Relaxed surfaces of Zn3RaO4 (P2/c)

Miller indices refer to the conventional cell with roughly a = 6.1 Å, b = 7.1 Å, c = 5.7 Å, beta = 103.0°. A slab's termination, or an adsorbate's site, needn't be the most stable one. Unless it was free, the lattice is the bulk crystal's, which may come from another functional.

A (111) slab (32 O, 8 Ra and 24 Zn atoms), relaxed in r2SCAN+rVV10:
64
Lattice="9.1524 0 0 -4.4771 8.1454 0 0 0 28.6649" pbc="T T F"
O 1.209 0.788 8.844
O -1.907 5.62 8.787
O 5.827 2.72 9.023
Zn 4.691 4.197 8.968
Ra 7.756 0.621 9.297
Zn 1.327 2.587 9.304
O 4.292 6.027 9.266
Zn -0.147 5.563 9.35
Zn -3.123 6.981 9.417
Ra 3.919 0.839 9.678
O 2.937 3.53 9.744
O -0.099 3.659 9.834
Zn -2.081 3.929 9.903
O 1.176 6.754 9.916
Zn 2.667 5.441 10.231
O -2.217 7.488 11.087
O 8.317 0.517 11.821
O 6.786 4.136 11.782
Zn 0.967 6.929 11.994
O 5.131 0.775 12.233
O 2.433 5.588 12.169
Zn 1.023 0.254 12.271
Zn -2.162 5.951 12.294
Ra 4.386 3.572 12.707
Ra 0.196 3.631 12.77
Zn 6.862 1.144 13.043
Zn 3.624 6.873 12.995
O 2.149 1.541 13.198
O -0.451 6.405 13.239
O 5.456 6.576 13.391
Zn 3.638 0.214 13.495
O 7.632 2.379 14.289
O 2.593 7.727 14.376
Zn 1.912 1.746 15.17
O 4.769 3.53 15.274
O 1.523 3.7 15.426
O 3.401 0.419 15.467
Zn 7.841 0.816 15.621
Zn 6.601 3.233 15.67
Ra 0.877 6.475 15.895
Ra -3.313 6.533 15.958
O 0.418 1.186 16.432
Zn 4.527 1.706 16.394
Zn 3.234 4.154 16.371
O -1.36 4.517 16.496
Zn 0.105 3.177 16.671
O 6.385 1.443 16.844
O 3.439 5.97 16.883
O 3.289 2.617 17.578
Zn -1.594 4.664 18.434
O -0.103 3.352 18.748
Zn 3.154 6.177 18.762
O 1.172 6.446 18.831
O -1.864 6.575 18.921
Ra 1.631 1.121 18.987
Zn 4.196 3.124 19.248
Zn 1.22 4.542 19.315
Ra 6.946 1.339 19.368
O 5.933 4.078 19.399
Zn -0.254 7.518 19.361
O 4.398 7.385 19.642
Zn 5.534 5.909 19.697
O 4.341 1.173 19.821
O 2.98 4.485 19.878

A (11-1) slab (24 O, 6 Ra and 18 Zn atoms), relaxed in r2SCAN+rVV10:
48
Lattice="7.4127 0 0 -3.4068 8.4946 0 0 0 27.995" pbc="T T F"
O -0.148 0.727 8.655
Zn -1.061 5.201 8.899
O -0.701 7.034 9.149
Zn -2.254 8.085 9.245
Zn 0.585 2.294 9.411
O 4.966 4.057 9.522
O 0.468 4.163 9.497
Ra 4.645 1.049 9.699
Ra 2.765 5.331 10.371
O 2.097 1.691 10.563
Zn -1.091 3.763 10.954
Zn -0.805 6.762 11.222
O -2.669 7.392 11.166
O 6.418 1.907 11.34
Zn 0.493 0.742 11.693
O 1.009 7.074 11.838
Zn 2.436 2.438 12.343
O -0.937 5.063 12.354
O 2.449 4.34 12.863
Zn 0.817 5.455 13.158
Zn 0.979 8.38 13.255
O 1.031 1.367 13.437
O 3.901 1.732 13.39
Ra 4.57 6.663 13.933
Ra 6.249 2.73 14.062
O -0.494 7.661 14.605
O 2.376 8.026 14.558
Zn 2.428 1.014 14.74
Zn 2.59 3.938 14.837
O 0.958 5.054 15.132
O 4.344 4.331 15.641
Zn 0.971 6.956 15.652
O 2.397 2.32 16.157
Zn 6.321 0.157 16.302
O 4.401 7.487 16.655
O 6.076 2.001 16.829
Zn 4.212 2.632 16.773
Zn 4.498 5.63 17.041
O 1.309 7.702 17.432
Ra 0.642 4.062 17.625
Ra -1.238 8.344 18.296
O 2.939 5.23 18.498
O -1.56 5.336 18.473
Zn 2.822 7.1 18.584
Zn 5.661 1.308 18.75
O 4.108 2.359 18.846
Zn 4.468 4.192 19.096
O 6.962 0.172 19.34

A (011) slab (24 O, 6 Ra and 18 Zn atoms), relaxed in r2SCAN+rVV10:
48
Lattice="6.1282 0 0 1.2828 9.062 0 0 0 28.8506" pbc="T T F"
O 0.329 1.302 8.269
Zn 5.05 0.192 8.669
O 4.789 4.481 8.869
Zn 5.494 2.771 9.032
O 5.898 7.7 9.55
O 3.934 1.601 9.627
Ra 2.334 4.011 9.699
Zn 4.965 6.1 9.675
Ra 1.862 0.236 10.243
O 2.855 6.615 10.534
O 6.347 2.508 10.965
Zn 1.014 7.126 11.077
Zn 4.859 1.242 11.358
O 5.852 5.821 11.719
Zn 5.579 3.921 11.988
O 3.498 4.202 12.07
Zn 3.834 6.112 12.184
O 6.981 8.712 12.219
O 3.255 1.045 12.614
Zn 5.339 8.452 13.338
Zn 3.562 2.791 13.36
O 3.711 7.299 13.673
O 5.662 3.143 13.809
Ra 0.966 0.858 14.314
Ra 1.313 5.492 14.537
O 2.746 3.207 15.041
O 5.979 8.114 15.178
Zn 4.846 3.559 15.491
Zn 4.352 6.96 15.512
O 5.153 5.305 16.237
O 2.71 6.7 16.632
Zn 4.575 0.238 16.667
O 4.91 2.148 16.781
Zn 2.829 2.43 16.863
O 2.556 0.529 17.131
Zn 3.549 5.108 17.492
Zn 2.549 8.287 17.773
O 2.062 3.842 17.885
O 6.836 8.797 18.317
Ra 6.546 6.114 18.608
Zn 3.443 0.251 19.176
Ra 6.075 2.339 19.151
O 4.475 4.749 19.224
O 3.793 7.712 19.301
Zn 2.914 3.579 19.818
O 3.619 1.869 19.981
Zn 3.358 6.158 20.181
O 1.951 5.048 20.582

A (100) slab (16 O, 4 Ra and 12 Zn atoms), relaxed in r2SCAN+rVV10:
32
Lattice="5.7545 0 0 0 7.1169 0 0 0 27.868" pbc="T T F"
Ra 3.572 5.768 8.336
O 2.198 2.976 9.61
O 4.943 4.281 9.718
O 4.381 0.679 9.782
O 1.63 6.264 9.878
Zn 4.057 2.572 9.978
Zn 1.081 4.414 10.096
Zn 0.116 0.023 10.865
Zn 2.963 0.064 11.107
Zn 1.954 2.602 11.688
Zn 4.756 4.508 11.849
O 1.441 0.779 12.126
O 3.827 2.859 12.101
O 0.873 4.103 12.185
O 4.389 6.36 12.176
Ra 5.22 1.56 13.909
Ra 2.191 5.556 13.959
O 3.022 0.757 15.692
O 0.784 3.014 15.683
O 0.216 6.338 15.742
O 3.584 4.258 15.767
Zn 2.655 2.609 16.019
Zn 5.457 4.515 16.18
Zn 4.447 7.053 16.761
Zn 1.54 7.093 17.003
Zn 0.576 2.703 17.772
Zn 3.353 4.545 17.891
O 0.026 0.853 17.99
O 3.029 6.438 18.086
O 2.468 2.836 18.15
O 5.213 4.141 18.258
Ra 3.839 1.349 19.532

A (010) slab (32 O, 8 Ra and 24 Zn atoms), relaxed in r2SCAN+rVV10:
64
Lattice="5.7545 0 0 3.0224 11.948 0 0 0 30.2096" pbc="T T F"
Zn 5.827 5.974 8.414
Zn 4.316 0 8.82
O 1.448 4.919 8.759
O 4.452 7.029 8.759
O 5.322 1.439 8.892
O 6.332 10.509 8.892
Ra 3.478 3.267 9.456
Ra 2.421 8.681 9.456
Zn 0.463 0.985 10.537
Zn 5.437 10.963 10.537
Zn 6.876 5.119 10.672
Zn 4.779 6.829 10.672
O 2.354 1.228 10.756
O 3.546 10.72 10.756
O 4.999 4.731 10.992
O 6.655 7.217 10.992
O 5.208 1.186 12.191
O 2.123 4.733 12.227
O 3.777 7.215 12.227
O 6.446 10.762 12.191
Zn 3.283 0.866 12.41
Zn 8.371 11.082 12.41
Zn 3.994 5.1 12.563
Zn 1.906 6.848 12.563
Ra 6.493 2.943 13.617
Ra 5.161 9.005 13.617
O 2.83 1.16 14.296
O 3.07 10.788 14.296
O 4.439 4.773 14.394
O 7.216 7.175 14.394
Zn 4.316 0 15.049
Zn 2.95 5.974 15.103
Zn 5.827 5.974 15.106
Zn 1.439 0 15.161
O 1.561 4.773 15.816
O 4.338 7.175 15.816
O 5.707 1.16 15.914
O 5.947 10.788 15.914
Ra 3.616 2.943 16.593
Ra 2.284 9.005 16.593
Zn 6.871 5.1 17.647
Zn 4.783 6.848 17.647
Zn 0.406 0.866 17.8
Zn 5.494 11.082 17.8
O 2.331 1.186 18.018
O 5 4.733 17.982
O 6.654 7.215 17.982
O 3.569 10.762 18.018
O 2.122 4.731 19.218
O 3.778 7.217 19.218
O 5.231 1.228 19.453
Zn 3.998 5.119 19.537
Zn 1.901 6.829 19.537
O 6.423 10.72 19.453
Zn 3.34 0.985 19.673
Zn 8.314 10.963 19.673
Ra 6.356 3.267 20.753
Ra 5.299 8.681 20.753
O 2.445 1.439 21.318
O 3.455 10.509 21.318
Zn 1.439 0 21.39
O 4.325 4.919 21.451
O 7.329 7.029 21.451
Zn 2.95 5.974 21.796

A (111) slab (48 O, 12 Ra and 36 Zn atoms), relaxed in r2SCAN+rVV10 with the first 32 atoms held:
96
Lattice="9.1524 0 0 -4.4771 8.1454 0 0 0 35.2287" pbc="T T F"
O 2.757 7.633 14.524
Zn 1.892 1.752 15.166
O 4.662 3.446 15.191
O 3.393 0.409 15.454
O 1.519 3.717 15.547
Zn 7.849 0.96 15.578
Zn 6.526 3.336 15.607
Ra 0.812 6.462 15.853
Ra -3.358 6.685 16.094
Zn 4.558 1.667 16.34
O 0.412 1.286 16.4
Zn 3.235 4.042 16.369
O -1.461 4.593 16.493
O 6.422 1.556 16.756
Zn 0.04 3.25 16.781
O 3.85 5.515 17.423
O 3.616 2.529 17.806
Zn -1.726 4.794 18.448
O 1.044 6.488 18.473
O -0.225 3.45 18.736
O -2.099 6.758 18.829
Zn 4.231 4.002 18.86
Zn 2.908 6.377 18.889
Ra 1.671 1.359 19.135
Ra 6.653 1.582 19.376
Zn 0.94 4.708 19.622
O 5.946 4.327 19.682
Zn -0.383 7.084 19.651
O 4.073 7.635 19.775
O 2.803 4.598 20.038
Zn 5.574 6.291 20.063
O 4.709 0.411 20.705
O 1.242 0.761 8.829
O -1.841 5.638 8.756
O 5.85 2.692 8.998
Zn 4.705 4.162 8.955
Ra 7.793 0.604 9.317
Zn 1.368 2.559 9.288
Zn -0.087 5.525 9.334
O 4.332 5.996 9.266
Zn -3.09 6.955 9.421
Ra 3.942 0.786 9.651
O 2.967 3.505 9.748
O -0.072 3.622 9.802
Zn -2.053 3.931 9.833
O 1.223 6.724 9.917
Zn 2.719 5.422 10.251
O -2.205 7.493 11.092
O 6.825 4.152 11.706
O 8.319 0.446 11.848
Zn 0.987 6.882 11.98
O 5.149 0.714 12.248
O 2.463 5.557 12.187
Zn 1.028 0.216 12.307
Zn -2.146 5.94 12.296
Ra 4.459 3.513 12.634
Ra 0.184 3.604 12.75
Zn 6.876 1.033 13.071
Zn 3.672 6.789 13.058
O 2.139 1.544 13.206
O -0.43 6.383 13.222
O 5.516 6.557 13.429
Zn 3.618 0.193 13.481
O 7.517 2.434 14.194
O -0.051 5.61 21.034
Zn 3.848 7.851 21.747
O 1.95 1.487 21.799
O 7.896 1.661 22.006
O 5.327 6.5 22.023
Zn 3.794 1.255 22.171
Zn 0.59 7.011 22.158
Ra -1.871 4.44 22.479
Ra 3.007 4.53 22.594
Zn 0.459 2.104 22.932
Zn -2.714 7.828 22.922
O 5.003 2.487 23.042
O 2.317 7.33 22.981
Zn 6.479 1.162 23.249
O -0.853 7.597 23.38
O 0.641 3.892 23.522
O 0.519 0.551 24.136
Zn 4.747 2.622 24.977
O 6.243 1.32 25.312
Zn 0.367 4.113 25.396
O -1.615 4.421 25.427
O 4.498 4.539 25.48
Ra 3.524 7.257 25.578
Zn 1.403 1.089 25.808
Zn 7.552 2.519 25.895
Zn 6.098 5.485 25.94
Ra -0.328 7.44 25.912
O 3.134 2.048 25.963
O 1.616 5.352 26.23
Zn 2.761 3.882 26.274
O -2.928 7.282 26.4
O 0.155 2.406 26.472
